Relaxed structures from a DFT study of a neutral C atom on Ge's site in clean Ge(001)-2×1

They can include metastable forms and reference structures, such as a clean host or a free molecule. Learned potentials proposed many of the starting structures, and made any amorphous part.

A slab (CGe111H16), relaxed in r2SCAN+rVV10 with the first 32 atoms held:
128
Lattice="11.3144 0 0 0 11.3144 0 0 0 32.5" pbc="T T F"
H 3.415 0.586 6
H 9.072 0.586 6
H 5.071 2.242 6
H 10.728 2.242 6
H 0.586 3.415 6
H 6.244 3.415 6
H 2.242 5.071 6
H 7.899 5.071 6
H 3.415 6.244 6
H 9.072 6.244 6
H 5.071 7.899 6
H 10.728 7.899 6
H 0.586 9.072 6
H 6.244 9.072 6
H 2.242 10.728 6
H 7.899 10.728 6
Ge 4.243 1.414 7
Ge 9.9 1.414 7
Ge 1.414 4.243 7
Ge 7.072 4.243 7
Ge 4.243 7.072 7
Ge 9.9 7.072 7
Ge 1.414 9.9 7
Ge 7.072 9.9 7
Ge 0 0 8.414
Ge 5.657 0 8.414
Ge 2.829 2.829 8.414
Ge 8.486 2.829 8.414
Ge 0 5.657 8.414
Ge 5.657 5.657 8.414
Ge 2.829 8.486 8.414
Ge 8.486 8.486 8.414
Ge 1.412 1.413 9.805
Ge 7.062 1.45 9.839
Ge 4.24 4.24 9.812
Ge 9.864 4.252 9.832
Ge 1.45 7.062 9.839
Ge 7.074 7.074 9.805
Ge 4.252 9.864 9.832
Ge 9.902 9.902 9.812
Ge 8.482 0.009 11.208
Ge 11.307 2.834 11.196
Ge 0.009 8.482 11.208
Ge 2.833 11.307 11.196
Ge 5.649 2.89 11.273
Ge 2.89 5.649 11.273
Ge 8.423 5.665 11.261
Ge 5.665 8.423 11.261
Ge 4.236 1.409 12.6
Ge 9.871 1.455 12.601
Ge 1.409 4.236 12.601
Ge 9.897 7.068 12.599
Ge 1.454 9.871 12.601
Ge 7.068 9.897 12.599
Ge 6.882 4.442 12.788
Ge 4.442 6.882 12.788
Ge 0.005 0.006 13.991
Ge 2.885 2.885 13.992
Ge 8.433 2.905 14.008
C 5.66 5.66 13.986
Ge 11.309 5.653 14.005
Ge 2.905 8.433 14.008
Ge 8.411 8.411 13.987
Ge 5.652 11.31 14.005
Ge 4.441 4.442 15.176
Ge 6.868 6.867 15.214
Ge 1.442 1.441 15.411
Ge 7.081 1.421 15.381
Ge 9.904 4.24 15.429
Ge 1.419 7.082 15.381
Ge 4.241 9.903 15.428
Ge 9.865 9.867 15.362
Ge 5.667 2.904 16.695
Ge 2.901 5.668 16.694
Ge 2.823 0.007 16.831
Ge 0.008 2.822 16.83
Ge 8.41 5.645 16.758
Ge 5.646 8.408 16.758
Ge 11.306 8.494 16.762
Ge 8.49 11.306 16.762
Ge 4.267 1.488 18.146
Ge 1.488 4.265 18.148
Ge 9.872 7.095 18.145
Ge 7.095 9.87 18.146
Ge 9.882 1.38 18.205
Ge 7.051 4.213 18.208
Ge 4.214 7.048 18.205
Ge 1.383 9.882 18.208
Ge 5.674 0.016 19.536
Ge 0.016 5.675 19.536
Ge 8.431 2.76 19.609
Ge 2.895 2.893 19.603
Ge 5.638 5.639 19.611
Ge 2.763 8.428 19.609
Ge 8.541 8.54 19.6
Ge 11.296 11.297 19.625
Ge 1.439 1.455 20.907
Ge 9.887 4.226 20.878
Ge 7.09 7.106 20.906
Ge 4.211 9.902 20.878
Ge 7.044 1.363 21.1
Ge 4.269 4.263 21.127
Ge 1.369 7.038 21.1
Ge 9.921 9.915 21.127
Ge 2.825 0.01 22.292
Ge 11.312 2.847 22.293
Ge 8.491 5.661 22.279
Ge 5.648 8.512 22.281
Ge 5.66 2.808 22.56
Ge 2.817 5.654 22.561
Ge 11.312 8.473 22.572
Ge 8.482 11.306 22.573
Ge 4.102 1.424 23.897
Ge 9.881 1.563 23.883
Ge 1.455 4.083 23.907
Ge 7.242 4.191 23.875
Ge 9.755 7.077 23.895
Ge 4.216 7.226 23.869
Ge 7.108 9.735 23.904
Ge 1.579 9.855 23.888
Ge 6.355 6.331 24.644
Ge 0.706 0.681 24.665
Ge 10.627 4.94 24.687
Ge 4.969 10.598 24.687
Ge 2.395 2.367 25.503
Ge 8.929 3.252 25.502
Ge 8.038 8.01 25.494
Ge 3.274 8.907 25.502

A slab (CGe111H16), relaxed in r2SCAN+rVV10 with the first 32 atoms held:
128
Lattice="11.3144 0 0 0 11.3144 0 0 0 32.5" pbc="T T F"
H 3.415 0.586 6
H 9.072 0.586 6
H 5.071 2.242 6
H 10.728 2.242 6
H 0.586 3.415 6
H 6.244 3.415 6
H 2.242 5.071 6
H 7.899 5.071 6
H 3.415 6.244 6
H 9.072 6.244 6
H 5.071 7.899 6
H 10.728 7.899 6
H 0.586 9.072 6
H 6.244 9.072 6
H 2.242 10.728 6
H 7.899 10.728 6
Ge 4.243 1.414 7
Ge 9.9 1.414 7
Ge 1.414 4.243 7
Ge 7.072 4.243 7
Ge 4.243 7.072 7
Ge 9.9 7.072 7
Ge 1.414 9.9 7
Ge 7.072 9.9 7
Ge 0 0 8.414
Ge 5.657 0 8.414
Ge 2.829 2.829 8.414
Ge 8.486 2.829 8.414
Ge 0 5.657 8.414
Ge 5.657 5.657 8.414
Ge 2.829 8.486 8.414
Ge 8.486 8.486 8.414
Ge 1.412 1.412 9.805
Ge 7.063 1.45 9.838
Ge 4.24 4.24 9.812
Ge 9.864 4.253 9.833
Ge 1.45 7.063 9.838
Ge 7.074 7.074 9.805
Ge 4.252 9.865 9.833
Ge 9.902 9.902 9.812
Ge 8.482 0.009 11.208
Ge 11.307 2.833 11.196
Ge 0.009 8.482 11.208
Ge 2.833 11.308 11.196
Ge 5.649 2.89 11.273
Ge 2.89 5.649 11.273
Ge 8.423 5.666 11.261
Ge 5.665 8.423 11.261
Ge 4.235 1.41 12.6
Ge 9.87 1.455 12.601
Ge 1.409 4.235 12.6
Ge 9.896 7.07 12.599
Ge 1.455 9.871 12.601
Ge 7.069 9.896 12.598
Ge 6.882 4.443 12.789
Ge 4.442 6.883 12.789
Ge 0.012 0.012 13.989
Ge 2.891 2.892 13.993
Ge 8.426 2.898 14.01
Ge 11.302 5.645 14.003
C 5.664 5.665 13.986
Ge 2.897 8.427 14.01
Ge 8.417 8.419 13.99
Ge 5.645 11.302 14.002
Ge 4.447 4.45 15.179
Ge 6.874 6.873 15.213
Ge 1.449 1.447 15.411
Ge 7.07 1.411 15.38
Ge 9.897 4.232 15.429
Ge 1.408 7.073 15.38
Ge 4.235 9.895 15.428
Ge 9.874 9.878 15.364
Ge 5.666 2.902 16.695
Ge 2.901 5.674 16.696
Ge 2.824 0.007 16.83
Ge 0.01 2.822 16.83
Ge 8.41 5.645 16.758
Ge 5.648 8.409 16.758
Ge 11.303 8.492 16.763
Ge 8.491 11.312 16.763
Ge 4.267 1.487 18.148
Ge 1.492 4.266 18.145
Ge 9.871 7.094 18.148
Ge 7.099 9.871 18.144
Ge 9.885 1.384 18.209
Ge 7.052 4.211 18.204
Ge 4.216 7.052 18.209
Ge 1.384 9.88 18.204
Ge 5.72 0.056 19.535
Ge 0.061 5.715 19.535
Ge 8.474 2.808 19.613
Ge 2.852 2.853 19.603
Ge 5.6 5.594 19.608
Ge 2.806 8.476 19.612
Ge 8.498 8.5 19.604
Ge 11.257 11.252 19.621
Ge 1.38 1.41 20.904
Ge 9.935 4.288 20.882
Ge 7.029 7.06 20.906
Ge 4.257 9.966 20.881
Ge 7.098 1.41 21.099
Ge 4.225 4.213 21.125
Ge 1.422 7.086 21.099
Ge 9.877 9.864 21.127
Ge 2.824 0.031 22.295
Ge 11.301 2.85 22.293
Ge 8.49 5.68 22.283
Ge 5.635 8.517 22.28
Ge 5.668 2.807 22.558
Ge 2.82 5.649 22.558
Ge 0.006 8.473 22.572
Ge 8.486 11.301 22.571
Ge 4.306 1.244 23.912
Ge 10.072 1.36 23.891
Ge 1.281 4.245 23.895
Ge 7.081 4.368 23.861
Ge 9.96 6.896 23.911
Ge 4.403 7.025 23.875
Ge 6.932 9.899 23.892
Ge 1.417 10.037 23.877
Ge 2.163 2.107 24.677
Ge 9.212 3.498 24.672
Ge 7.812 7.755 24.665
Ge 3.552 9.159 24.672
Ge 0.466 0.416 25.492
Ge 10.897 5.185 25.513
Ge 6.114 6.064 25.464
Ge 5.24 10.843 25.513
